Relaxed surfaces of Nb5Ga13 (Cmmm)

Miller indices refer to the conventional cell with roughly a = 3.8 Å, b = 40.3 Å, c = 3.8 Å. A slab's termination, or an adsorbate's site, needn't be the most stable one. Unless it was free, the lattice is the bulk crystal's, which may come from another functional.

A (191) slab (52 Ga and 20 Nb atoms), relaxed in RPBE:
72
Lattice="5.4101 0 0 1.3702 23.8238 0 0 0 21.9968" pbc="T T F"
Ga 5.422 4.519 7.174
Ga 5.424 9.76 7.155
Ga 5.413 14.97 7.15
Ga 1.357 23.022 7.199
Ga 5.359 20.616 7.37
Ga 4.033 1.831 7.502
Ga 1.392 1.857 7.52
Ga 1.427 7.092 7.487
Ga 4.023 7.104 7.486
Ga 1.419 12.338 7.46
Ga 4.009 12.335 7.459
Ga 3.989 17.506 7.539
Nb 2.721 9.66 7.648
Nb 2.712 14.885 7.627
Ga 1.427 17.502 7.564
Nb 2.718 4.441 7.672
Nb 2.641 20.404 7.713
Nb 4.016 23.021 7.759
Nb 5.404 18.707 9.592
Nb 5.413 13.509 9.749
Nb 5.413 3.088 9.799
Ga 1.357 5.654 9.82
Ga 4.086 5.654 9.82
Nb 5.432 8.298 9.774
Ga 1.36 10.876 9.793
Ga 4.094 10.877 9.793
Ga 1.335 16.097 9.815
Ga 4.064 16.104 9.814
Nb 1.428 21.692 9.816
Ga 1.333 0.438 9.861
Ga 4.052 0.446 9.854
Ga 2.712 2.972 9.882
Ga 2.726 8.212 9.872
Ga 2.713 13.449 9.857
Ga 4.158 21.311 9.857
Ga 2.731 18.996 9.997
Ga 1.388 20.031 12
Ga 5.445 1.754 12.14
Ga 5.432 6.991 12.125
Ga 5.447 12.231 12.115
Ga 1.416 14.766 12.136
Ga 4.106 14.758 12.143
Ga 5.371 17.716 12.14
Nb 2.746 1.695 12.248
Ga 1.389 4.328 12.204
Ga 4.064 4.326 12.204
Nb 2.727 6.906 12.223
Ga 1.391 9.549 12.177
Ga 4.073 9.55 12.177
Nb 2.745 12.116 12.198
Nb 2.69 17.335 12.181
Ga 2.783 22.931 12.182
Ga 5.464 22.924 12.183
Nb 4.125 20.32 12.405
Nb 5.512 16.007 14.238
Nb 5.437 5.544 14.349
Nb 5.44 10.762 14.325
Nb 1.477 18.624 14.283
Nb 0.036 0.318 14.37
Ga 2.691 21.525 14.433
Ga 1.329 2.865 14.537
Ga 4.149 2.868 14.538
Ga 1.321 8.112 14.51
Ga 4.136 8.099 14.511
Ga 1.356 13.347 14.476
Ga 4.125 13.372 14.495
Ga 5.54 21.522 14.458
Ga 4.169 18.411 14.627
Ga 2.745 0.234 14.846
Ga 2.734 5.444 14.842
Ga 2.736 10.685 14.823
Ga 2.762 16.006 14.797

A (191) slab with H added as an adsorbate (104 Ga, 1 H and 40 Nb atoms), relaxed in RPBE with the first 72 atoms held:
145
Lattice="10.8203 0 0 1.3702 23.8238 0 0 0 21.9968" pbc="T T F"
Ga 5.422 4.519 5.924
Ga 10.832 4.519 5.924
Ga 5.424 9.76 5.905
Ga 10.834 9.76 5.905
Ga 5.413 14.97 5.9
Ga 10.823 14.97 5.9
Ga 1.357 23.022 5.949
Ga 6.767 23.022 5.949
Ga 5.359 20.616 6.12
Ga 10.769 20.616 6.12
Ga 1.427 7.092 6.237
Ga 4.023 7.104 6.236
Ga 6.837 7.092 6.237
Ga 9.433 7.104 6.236
Ga 1.419 12.338 6.21
Ga 4.009 12.335 6.209
Ga 6.829 12.338 6.21
Ga 9.419 12.335 6.209
Ga 4.033 1.831 6.252
Ga 9.443 1.831 6.252
Ga 1.392 1.857 6.27
Ga 6.802 1.857 6.27
Ga 1.427 17.502 6.314
Ga 3.989 17.506 6.289
Ga 6.837 17.502 6.314
Ga 9.399 17.506 6.289
Nb 2.718 4.441 6.422
Nb 8.128 4.441 6.422
Nb 2.721 9.66 6.398
Nb 8.131 9.66 6.398
Nb 2.712 14.885 6.377
Nb 8.122 14.885 6.377
Nb 2.641 20.404 6.463
Nb 8.051 20.404 6.463
Nb 4.016 23.021 6.509
Nb 9.427 23.021 6.509
Nb 5.404 18.707 8.342
Nb 10.814 18.707 8.342
Nb 5.413 3.088 8.549
Nb 10.823 3.088 8.549
Nb 5.432 8.298 8.524
Nb 10.842 8.298 8.524
Ga 1.36 10.876 8.543
Ga 4.094 10.877 8.543
Ga 6.77 10.876 8.543
Ga 9.504 10.877 8.543
Nb 5.413 13.509 8.499
Nb 10.823 13.509 8.499
Ga 1.333 0.438 8.611
Ga 4.052 0.446 8.604
Ga 6.743 0.438 8.611
Ga 9.462 0.446 8.604
Ga 2.712 2.972 8.632
Ga 8.122 2.972 8.632
Ga 1.357 5.654 8.57
Ga 4.086 5.654 8.57
Ga 6.767 5.654 8.57
Ga 9.496 5.654 8.57
Ga 2.726 8.212 8.622
Ga 8.137 8.212 8.622
Ga 2.713 13.449 8.607
Ga 8.123 13.449 8.607
Ga 1.335 16.097 8.565
Ga 4.064 16.104 8.564
Ga 6.745 16.097 8.565
Ga 9.474 16.104 8.564
Ga 4.158 21.311 8.607
Ga 9.568 21.311 8.607
Nb 1.428 21.692 8.566
Nb 6.838 21.692 8.566
Ga 2.731 18.996 8.747
Ga 8.141 18.996 8.747
Ga 6.782 20.029 10.743
Ga 1.376 20.027 10.751
Ga 5.44 1.755 10.893
Ga 10.85 1.754 10.893
Ga 5.432 6.986 10.875
Ga 10.843 6.985 10.874
Ga 1.399 9.541 10.927
Ga 4.079 9.544 10.928
Ga 6.806 9.548 10.928
Ga 9.486 9.544 10.927
Nb 8.152 12.116 10.95
Ga 5.446 12.229 10.862
Ga 10.86 12.208 10.854
Ga 9.527 14.739 10.875
Ga 1.408 14.754 10.872
Ga 4.083 14.753 10.891
Ga 6.8 14.761 10.872
Nb 2.668 17.325 10.92
Ga 5.351 17.72 10.887
Ga 10.756 17.719 10.888
Ga 2.776 22.935 10.929
Ga 5.46 22.926 10.929
Ga 8.189 22.935 10.93
Ga 10.866 22.92 10.935
Nb 2.74 1.693 10.995
Nb 8.15 1.693 10.995
Ga 1.389 4.325 10.958
Ga 4.062 4.325 10.956
Ga 6.799 4.327 10.957
Ga 9.472 4.325 10.955
Nb 2.728 6.905 10.972
Nb 8.138 6.906 10.973
Nb 2.75 12.113 10.958
Nb 8.077 17.332 10.962
Nb 4.112 20.331 11.157
Nb 9.513 20.314 11.152
Nb 10.952 16.007 12.972
Nb 5.564 16.078 13.022
Nb 1.431 18.616 13.037
Nb 0.024 0.315 13.122
Nb 5.434 0.314 13.122
Nb 5.435 5.54 13.103
Nb 10.845 5.538 13.103
Nb 10.86 10.749 13.073
Nb 5.447 10.766 13.073
Nb 6.827 18.654 13.068
Ga 6.78 13.297 13.249
Ga 1.387 13.355 13.21
Ga 2.674 21.544 13.186
Ga 8.08 21.522 13.176
Ga 10.93 21.51 13.206
Ga 5.51 21.56 13.216
Ga 1.324 2.86 13.291
Ga 4.144 2.868 13.291
Ga 6.736 2.864 13.287
Ga 9.552 2.869 13.289
Ga 1.328 8.097 13.265
Ga 4.141 8.096 13.267
Ga 6.734 8.101 13.261
Ga 9.555 8.091 13.264
Ga 9.586 13.273 13.261
Ga 4.147 13.386 13.264
Ga 4.097 18.445 13.321
Ga 8.255 15.773 13.409
Ga 9.53 18.374 13.4
Ga 8.143 0.237 13.594
Ga 2.729 0.257 13.611
Ga 2.732 5.443 13.597
Ga 8.142 5.445 13.598
Ga 8.154 10.649 13.575
Ga 2.745 10.665 13.57
Ga 2.785 16.012 13.566
H 6.57 17.116 14.296

A (191) slab with H added as an adsorbate (104 Ga, 1 H and 40 Nb atoms), relaxed in RPBE with the first 72 atoms held:
145
Lattice="10.8203 0 0 1.3702 23.8238 0 0 0 21.9968" pbc="T T F"
Ga 5.422 4.519 5.924
Ga 10.832 4.519 5.924
Ga 5.424 9.76 5.905
Ga 10.834 9.76 5.905
Ga 5.413 14.97 5.9
Ga 10.823 14.97 5.9
Ga 1.357 23.022 5.949
Ga 6.767 23.022 5.949
Ga 5.359 20.616 6.12
Ga 10.769 20.616 6.12
Ga 1.427 7.092 6.237
Ga 4.023 7.104 6.236
Ga 6.837 7.092 6.237
Ga 9.433 7.104 6.236
Ga 1.419 12.338 6.21
Ga 4.009 12.335 6.209
Ga 6.829 12.338 6.21
Ga 9.419 12.335 6.209
Ga 4.033 1.831 6.252
Ga 9.443 1.831 6.252
Ga 1.392 1.857 6.27
Ga 6.802 1.857 6.27
Ga 1.427 17.502 6.314
Ga 3.989 17.506 6.289
Ga 6.837 17.502 6.314
Ga 9.399 17.506 6.289
Nb 2.718 4.441 6.422
Nb 8.128 4.441 6.422
Nb 2.721 9.66 6.398
Nb 8.131 9.66 6.398
Nb 2.712 14.885 6.377
Nb 8.122 14.885 6.377
Nb 2.641 20.404 6.463
Nb 8.051 20.404 6.463
Nb 4.016 23.021 6.509
Nb 9.427 23.021 6.509
Nb 5.404 18.707 8.342
Nb 10.814 18.707 8.342
Nb 5.413 3.088 8.549
Nb 10.823 3.088 8.549
Nb 5.432 8.298 8.524
Nb 10.842 8.298 8.524
Ga 1.36 10.876 8.543
Ga 4.094 10.877 8.543
Ga 6.77 10.876 8.543
Ga 9.504 10.877 8.543
Nb 5.413 13.509 8.499
Nb 10.823 13.509 8.499
Ga 1.333 0.438 8.611
Ga 4.052 0.446 8.604
Ga 6.743 0.438 8.611
Ga 9.462 0.446 8.604
Ga 2.712 2.972 8.632
Ga 8.122 2.972 8.632
Ga 1.357 5.654 8.57
Ga 4.086 5.654 8.57
Ga 6.767 5.654 8.57
Ga 9.496 5.654 8.57
Ga 2.726 8.212 8.622
Ga 8.137 8.212 8.622
Ga 2.713 13.449 8.607
Ga 8.123 13.449 8.607
Ga 1.335 16.097 8.565
Ga 4.064 16.104 8.564
Ga 6.745 16.097 8.565
Ga 9.474 16.104 8.564
Ga 4.158 21.311 8.607
Ga 9.568 21.311 8.607
Nb 1.428 21.692 8.566
Nb 6.838 21.692 8.566
Ga 2.731 18.996 8.747
Ga 8.141 18.996 8.747
Ga 1.389 20.026 10.754
Ga 6.804 20.034 10.753
Ga 5.444 1.757 10.891
Ga 10.855 1.757 10.89
Ga 5.433 6.99 10.875
Ga 10.843 6.991 10.875
Ga 1.393 9.549 10.928
Ga 4.072 9.55 10.929
Ga 6.803 9.549 10.929
Ga 9.483 9.549 10.929
Nb 2.743 12.115 10.945
Nb 8.155 12.115 10.948
Ga 5.447 12.228 10.863
Ga 10.856 12.228 10.862
Ga 9.514 14.75 10.895
Ga 1.415 14.771 10.883
Ga 4.104 14.754 10.891
Ga 6.824 14.766 10.884
Nb 8.117 17.329 10.923
Ga 5.403 17.717 10.868
Ga 10.802 17.701 10.871
Ga 2.788 22.935 10.924
Ga 5.461 22.916 10.939
Ga 8.194 22.936 10.929
Ga 10.875 22.922 10.935
Nb 2.747 1.693 10.997
Nb 8.155 1.693 10.997
Ga 1.391 4.329 10.957
Ga 4.064 4.327 10.957
Ga 6.801 4.33 10.956
Ga 9.474 4.327 10.957
Nb 2.727 6.906 10.972
Nb 8.138 6.905 10.973
Nb 2.722 17.353 10.987
Nb 4.122 20.319 11.144
Nb 9.543 20.319 11.173
Nb 5.503 16.016 12.968
Nb 10.913 16.021 12.976
Nb 6.883 18.631 13.037
Nb 0.029 0.327 13.12
Nb 5.441 0.32 13.119
Nb 5.436 5.543 13.103
Nb 10.847 5.545 13.102
Nb 5.441 10.761 13.076
Nb 10.85 10.764 13.075
Nb 1.467 18.682 13.082
Ga 1.347 13.337 13.226
Ga 4.143 13.346 13.245
Ga 6.762 13.353 13.23
Ga 9.531 13.374 13.248
Ga 2.67 21.528 13.168
Ga 5.529 21.502 13.216
Ga 8.093 21.546 13.186
Ga 10.93 21.571 13.235
Ga 1.332 2.867 13.287
Ga 4.147 2.871 13.291
Ga 6.736 2.866 13.286
Ga 9.559 2.872 13.291
Ga 1.322 8.107 13.261
Ga 4.138 8.099 13.263
Ga 6.735 8.107 13.26
Ga 9.548 8.102 13.265
Ga 9.573 18.414 13.338
Ga 4.198 18.409 13.378
Ga 2.753 15.923 13.517
Ga 8.168 16.005 13.536
Ga 2.739 0.229 13.593
Ga 8.147 0.255 13.609
Ga 2.733 5.446 13.597
Ga 8.144 5.445 13.595
Ga 2.736 10.681 13.572
Ga 8.146 10.69 13.576
H 2.798 18.737 14.465

A (191) slab with H added as an adsorbate (104 Ga, 1 H and 40 Nb atoms), relaxed in RPBE with the first 72 atoms held:
145
Lattice="10.8203 0 0 1.3702 23.8238 0 0 0 21.9968" pbc="T T F"
Ga 5.422 4.519 5.924
Ga 10.832 4.519 5.924
Ga 5.424 9.76 5.905
Ga 10.834 9.76 5.905
Ga 5.413 14.97 5.9
Ga 10.823 14.97 5.9
Ga 1.357 23.022 5.949
Ga 6.767 23.022 5.949
Ga 5.359 20.616 6.12
Ga 10.769 20.616 6.12
Ga 1.427 7.092 6.237
Ga 4.023 7.104 6.236
Ga 6.837 7.092 6.237
Ga 9.433 7.104 6.236
Ga 1.419 12.338 6.21
Ga 4.009 12.335 6.209
Ga 6.829 12.338 6.21
Ga 9.419 12.335 6.209
Ga 4.033 1.831 6.252
Ga 9.443 1.831 6.252
Ga 1.392 1.857 6.27
Ga 6.802 1.857 6.27
Ga 1.427 17.502 6.314
Ga 3.989 17.506 6.289
Ga 6.837 17.502 6.314
Ga 9.399 17.506 6.289
Nb 2.718 4.441 6.422
Nb 8.128 4.441 6.422
Nb 2.721 9.66 6.398
Nb 8.131 9.66 6.398
Nb 2.712 14.885 6.377
Nb 8.122 14.885 6.377
Nb 2.641 20.404 6.463
Nb 8.051 20.404 6.463
Nb 4.016 23.021 6.509
Nb 9.427 23.021 6.509
Nb 5.404 18.707 8.342
Nb 10.814 18.707 8.342
Nb 5.413 3.088 8.549
Nb 10.823 3.088 8.549
Nb 5.432 8.298 8.524
Nb 10.842 8.298 8.524
Ga 1.36 10.876 8.543
Ga 4.094 10.877 8.543
Ga 6.77 10.876 8.543
Ga 9.504 10.877 8.543
Nb 5.413 13.509 8.499
Nb 10.823 13.509 8.499
Ga 1.333 0.438 8.611
Ga 4.052 0.446 8.604
Ga 6.743 0.438 8.611
Ga 9.462 0.446 8.604
Ga 2.712 2.972 8.632
Ga 8.122 2.972 8.632
Ga 1.357 5.654 8.57
Ga 4.086 5.654 8.57
Ga 6.767 5.654 8.57
Ga 9.496 5.654 8.57
Ga 2.726 8.212 8.622
Ga 8.137 8.212 8.622
Ga 2.713 13.449 8.607
Ga 8.123 13.449 8.607
Ga 1.335 16.097 8.565
Ga 4.064 16.104 8.564
Ga 6.745 16.097 8.565
Ga 9.474 16.104 8.564
Ga 4.158 21.311 8.607
Ga 9.568 21.311 8.607
Nb 1.428 21.692 8.566
Nb 6.838 21.692 8.566
Ga 2.731 18.996 8.747
Ga 8.141 18.996 8.747
Ga 1.391 20.038 10.749
Ga 1.392 14.791 10.836
Ga 6.801 20.033 10.752
Ga 5.447 1.754 10.891
Ga 10.857 1.755 10.891
Ga 5.445 6.983 10.873
Ga 10.854 6.99 10.873
Ga 1.394 9.532 10.918
Ga 4.083 9.533 10.927
Ga 9.469 9.536 10.92
Ga 6.799 9.55 10.925
Nb 8.153 12.112 10.949
Ga 5.437 12.227 10.865
Ga 10.841 12.209 10.854
Ga 9.503 14.749 10.91
Ga 4.096 14.761 10.905
Ga 6.815 14.768 10.876
Nb 2.698 17.339 10.932
Nb 8.107 17.335 10.934
Ga 5.379 17.717 10.893
Ga 10.788 17.727 10.887
Ga 2.786 22.933 10.931
Ga 5.465 22.923 10.935
Ga 8.195 22.932 10.929
Ga 10.875 22.924 10.936
Nb 2.747 1.691 10.996
Nb 8.157 1.694 10.997
Ga 1.396 4.325 10.954
Ga 4.07 4.321 10.954
Ga 6.806 4.326 10.956
Ga 9.48 4.323 10.954
Nb 2.742 6.89 10.954
Nb 8.149 6.913 10.985
Nb 2.722 12.111 11.012
Nb 4.127 20.32 11.156
Nb 9.536 20.322 11.155
Nb 5.519 16.005 12.991
Nb 10.932 16.024 12.975
Nb 1.483 18.642 13.036
Nb 6.895 18.63 13.038
Nb 0.039 0.319 13.121
Nb 5.449 0.317 13.121
Nb 5.442 5.539 13.1
Nb 10.855 5.545 13.096
Nb 5.46 10.757 13.078
Nb 10.907 10.794 13.107
Ga 1.376 13.467 13.14
Ga 6.748 8.123 13.248
Ga 6.785 13.36 13.215
Ga 2.694 21.532 13.185
Ga 5.542 21.524 13.21
Ga 8.104 21.532 13.185
Ga 10.953 21.524 13.212
Ga 1.336 2.864 13.286
Ga 4.153 2.864 13.289
Ga 6.743 2.862 13.291
Ga 9.565 2.865 13.291
Ga 1.349 8.063 13.252
Ga 4.152 8.059 13.286
Ga 9.567 8.128 13.273
Ga 4.148 13.385 13.259
Ga 9.559 13.364 13.299
Ga 4.18 18.415 13.373
Ga 9.586 18.422 13.375
Ga 2.762 10.556 13.535
Ga 8.185 16.007 13.548
Ga 2.747 0.237 13.599
Ga 8.158 0.235 13.6
Ga 2.742 5.438 13.594
Ga 8.153 5.431 13.586
Ga 8.187 10.719 13.6
Ga 2.772 16.039 13.562
H 1.26 11.213 14.554

A (191) slab with H added as an adsorbate (52 Ga, 1 H and 20 Nb atoms), relaxed in RPBE with the first 36 atoms held:
73
Lattice="5.4101 0 0 1.3702 23.8238 0 0 0 21.9968" pbc="T T F"
Ga 5.422 4.519 5.924
Ga 5.424 9.76 5.905
Ga 5.413 14.97 5.901
Ga 1.356 23.022 5.949
Ga 5.359 20.616 6.12
Ga 1.427 7.092 6.237
Ga 4.023 7.104 6.236
Ga 1.419 12.338 6.21
Ga 4.009 12.335 6.209
Ga 4.033 1.831 6.252
Ga 1.392 1.857 6.27
Ga 1.427 17.502 6.314
Ga 3.989 17.506 6.289
Nb 2.718 4.441 6.422
Nb 2.721 9.66 6.398
Nb 2.712 14.885 6.377
Nb 2.641 20.404 6.463
Nb 4.016 23.021 6.509
Nb 5.404 18.707 8.342
Nb 5.413 3.088 8.549
Nb 5.432 8.298 8.524
Ga 1.36 10.876 8.543
Ga 4.094 10.877 8.543
Nb 5.413 13.509 8.499
Ga 1.333 0.438 8.611
Ga 4.052 0.446 8.604
Ga 2.711 2.972 8.632
Ga 1.357 5.654 8.57
Ga 4.086 5.654 8.57
Ga 2.727 8.212 8.622
Ga 2.713 13.449 8.607
Ga 1.335 16.097 8.565
Ga 4.064 16.104 8.564
Ga 4.158 21.311 8.607
Nb 1.428 21.692 8.566
Ga 2.731 18.996 8.747
Ga 1.381 20.029 10.744
Ga 5.471 12.203 10.848
Ga 5.45 1.748 10.892
Ga 5.449 6.978 10.871
Ga 1.419 9.539 10.926
Ga 4.099 9.539 10.924
Ga 1.408 14.749 10.866
Ga 4.116 14.733 10.861
Ga 5.353 17.727 10.888
Ga 2.786 22.933 10.928
Ga 5.469 22.925 10.932
Nb 2.75 1.695 10.994
Ga 1.401 4.321 10.955
Ga 4.075 4.321 10.954
Nb 2.744 6.908 10.975
Nb 2.768 12.115 10.961
Nb 2.673 17.321 10.952
Nb 4.114 20.326 11.148
Nb 5.611 16.08 13.003
Nb 0.036 0.309 13.125
Nb 5.452 5.533 13.102
Nb 5.477 10.753 13.071
Nb 1.397 18.656 13.071
Ga 1.413 13.303 13.23
Ga 2.68 21.526 13.179
Ga 5.518 21.539 13.211
Ga 1.339 2.859 13.287
Ga 4.156 2.863 13.286
Ga 1.348 8.088 13.262
Ga 4.167 8.085 13.262
Ga 4.211 13.286 13.268
Ga 4.069 18.422 13.348
Ga 2.901 15.769 13.415
Ga 2.743 0.244 13.604
Ga 2.749 5.437 13.597
Ga 2.774 10.625 13.569
H 1.141 17.142 14.307

A (191) slab with H added as an adsorbate (52 Ga, 1 H and 20 Nb atoms), relaxed in RPBE with the first 36 atoms held:
73
Lattice="5.4101 0 0 1.3702 23.8238 0 0 0 21.9968" pbc="T T F"
Ga 5.422 4.519 5.924
Ga 5.424 9.76 5.905
Ga 5.413 14.97 5.901
Ga 1.356 23.022 5.949
Ga 5.359 20.616 6.12
Ga 1.427 7.092 6.237
Ga 4.023 7.104 6.236
Ga 1.419 12.338 6.21
Ga 4.009 12.335 6.209
Ga 4.033 1.831 6.252
Ga 1.392 1.857 6.27
Ga 1.427 17.502 6.314
Ga 3.989 17.506 6.289
Nb 2.718 4.441 6.422
Nb 2.721 9.66 6.398
Nb 2.712 14.885 6.377
Nb 2.641 20.404 6.463
Nb 4.016 23.021 6.509
Nb 5.404 18.707 8.342
Nb 5.413 3.088 8.549
Nb 5.432 8.298 8.524
Ga 1.36 10.876 8.543
Ga 4.094 10.877 8.543
Nb 5.413 13.509 8.499
Ga 1.333 0.438 8.611
Ga 4.052 0.446 8.604
Ga 2.711 2.972 8.632
Ga 1.357 5.654 8.57
Ga 4.086 5.654 8.57
Ga 2.727 8.212 8.622
Ga 2.713 13.449 8.607
Ga 1.335 16.097 8.565
Ga 4.064 16.104 8.564
Ga 4.158 21.311 8.607
Nb 1.428 21.692 8.566
Ga 2.731 18.996 8.747
Ga 1.384 20.025 10.751
Ga 5.44 1.751 10.887
Ga 5.429 6.988 10.872
Ga 1.391 9.548 10.927
Ga 4.071 9.549 10.928
Nb 2.742 12.115 10.947
Ga 5.446 12.225 10.86
Ga 4.104 14.748 10.892
Ga 1.417 14.77 10.884
Ga 5.414 17.704 10.851
Ga 2.782 22.933 10.924
Ga 5.458 22.911 10.944
Nb 2.742 1.694 10.998
Ga 1.387 4.326 10.954
Ga 4.061 4.323 10.953
Nb 2.724 6.907 10.974
Nb 2.73 17.348 10.976
Nb 4.119 20.319 11.151
Nb 5.497 16.034 12.957
Nb 0.022 0.322 13.117
Nb 5.433 5.542 13.099
Nb 5.439 10.763 13.074
Nb 1.469 18.684 13.073
Ga 1.34 13.344 13.227
Ga 4.132 13.354 13.244
Ga 2.659 21.53 13.171
Ga 5.508 21.52 13.238
Ga 1.321 2.863 13.282
Ga 4.143 2.868 13.286
Ga 1.319 8.107 13.257
Ga 4.134 8.097 13.261
Ga 4.19 18.408 13.368
Ga 2.75 15.934 13.511
Ga 2.73 0.23 13.597
Ga 2.729 5.44 13.59
Ga 2.734 10.681 13.57
H 2.799 18.728 14.459

A (191) slab with H added as an adsorbate (52 Ga, 1 H and 20 Nb atoms), relaxed in RPBE with the first 36 atoms held:
73
Lattice="5.4101 0 0 1.3702 23.8238 0 0 0 21.9968" pbc="T T F"
Ga 5.422 4.519 5.924
Ga 5.424 9.76 5.905
Ga 5.413 14.97 5.901
Ga 1.356 23.022 5.949
Ga 5.359 20.616 6.12
Ga 1.427 7.092 6.237
Ga 4.023 7.104 6.236
Ga 1.419 12.338 6.21
Ga 4.009 12.335 6.209
Ga 4.033 1.831 6.252
Ga 1.392 1.857 6.27
Ga 1.427 17.502 6.314
Ga 3.989 17.506 6.289
Nb 2.718 4.441 6.422
Nb 2.721 9.66 6.398
Nb 2.712 14.885 6.377
Nb 2.641 20.404 6.463
Nb 4.016 23.021 6.509
Nb 5.404 18.707 8.342
Nb 5.413 3.088 8.549
Nb 5.432 8.298 8.524
Ga 1.36 10.876 8.543
Ga 4.094 10.877 8.543
Nb 5.413 13.509 8.499
Ga 1.333 0.438 8.611
Ga 4.052 0.446 8.604
Ga 2.711 2.972 8.632
Ga 1.357 5.654 8.57
Ga 4.086 5.654 8.57
Ga 2.727 8.212 8.622
Ga 2.713 13.449 8.607
Ga 1.335 16.097 8.565
Ga 4.064 16.104 8.564
Ga 4.158 21.311 8.607
Nb 1.428 21.692 8.566
Ga 2.731 18.996 8.747
Ga 1.38 14.791 10.831
Ga 1.392 20.036 10.751
Ga 5.452 1.749 10.889
Ga 5.461 6.978 10.866
Ga 1.386 9.533 10.911
Ga 4.065 9.517 10.908
Ga 5.422 12.207 10.854
Ga 4.079 14.748 10.923
Nb 2.696 17.338 10.935
Ga 5.377 17.727 10.889
Ga 2.788 22.932 10.927
Ga 5.469 22.927 10.939
Nb 2.751 1.698 10.999
Ga 1.403 4.322 10.95
Ga 4.079 4.317 10.951
Nb 2.757 6.9 10.971
Nb 2.724 12.103 11.01
Nb 4.126 20.326 11.154
Nb 5.52 16.02 12.977
Nb 1.49 18.642 13.038
Nb 0.048 0.317 13.123
Nb 5.453 5.543 13.092
Nb 5.509 10.788 13.099
Ga 1.387 13.47 13.136
Ga 1.364 8.073 13.238
Ga 2.7 21.54 13.184
Ga 5.548 21.519 13.207
Ga 1.339 2.866 13.286
Ga 4.162 2.86 13.288
Ga 4.175 8.101 13.287
Ga 4.165 13.37 13.319
Ga 4.182 18.426 13.37
Ga 2.756 0.234 13.601
Ga 2.754 5.427 13.582
Ga 2.789 10.587 13.555
Ga 2.777 16.032 13.559
H 1.251 11.234 14.552

A (191) slab with OH added as an adsorbate (52 Ga, 1 H, 20 Nb and 1 O atoms), relaxed in RPBE with the first 36 atoms held:
74
Lattice="5.4101 0 0 1.3702 23.8238 0 0 0 21.9968" pbc="T T F"
Ga 5.422 4.519 5.924
Ga 5.424 9.76 5.905
Ga 5.413 14.97 5.901
Ga 1.356 23.022 5.949
Ga 5.359 20.616 6.12
Ga 1.427 7.092 6.237
Ga 4.023 7.104 6.236
Ga 1.419 12.338 6.21
Ga 4.009 12.335 6.209
Ga 4.033 1.831 6.252
Ga 1.392 1.857 6.27
Ga 1.427 17.502 6.314
Ga 3.989 17.506 6.289
Nb 2.718 4.441 6.422
Nb 2.721 9.66 6.398
Nb 2.712 14.885 6.377
Nb 2.641 20.404 6.463
Nb 4.016 23.021 6.509
Nb 5.404 18.707 8.342
Nb 5.413 3.088 8.549
Nb 5.432 8.298 8.524
Ga 1.36 10.876 8.543
Ga 4.094 10.877 8.543
Nb 5.413 13.509 8.499
Ga 1.333 0.438 8.611
Ga 4.052 0.446 8.604
Ga 2.711 2.972 8.632
Ga 1.357 5.654 8.57
Ga 4.086 5.654 8.57
Ga 2.727 8.212 8.622
Ga 2.713 13.449 8.607
Ga 1.335 16.097 8.565
Ga 4.064 16.104 8.564
Ga 4.158 21.311 8.607
Nb 1.428 21.692 8.566
Ga 2.731 18.996 8.747
Ga 1.361 20.019 10.732
Ga 4.133 14.719 10.845
Ga 5.434 1.748 10.89
Ga 1.39 4.319 10.949
Ga 4.064 4.318 10.95
Ga 5.44 6.964 10.864
Ga 1.412 9.523 10.909
Ga 4.094 9.526 10.912
Nb 2.759 12.099 10.945
Ga 5.463 12.198 10.859
Ga 1.379 14.742 10.881
Ga 5.316 17.746 10.911
Ga 2.764 22.947 10.927
Ga 5.445 22.933 10.928
Nb 2.734 1.7 10.997
Nb 2.736 6.903 10.974
Nb 2.627 17.311 10.963
Nb 4.091 20.349 11.128
Nb 5.419 0.312 13.126
Nb 5.439 5.521 13.1
Nb 5.481 10.722 13.062
Nb 5.665 16.166 13.075
Nb 1.292 18.775 13.144
Ga 2.971 15.476 13.243
Ga 3.977 18.451 13.222
Ga 2.64 21.534 13.169
Ga 5.484 21.565 13.203
Ga 1.318 2.867 13.28
Ga 4.136 2.868 13.284
Ga 1.339 8.064 13.255
Ga 4.16 8.061 13.256
Ga 1.399 13.212 13.286
Ga 4.19 13.122 13.356
Ga 2.715 0.249 13.604
Ga 2.736 5.426 13.597
Ga 2.771 10.559 13.553
O 1.163 17.271 14.708
H 1.994 16.992 15.134
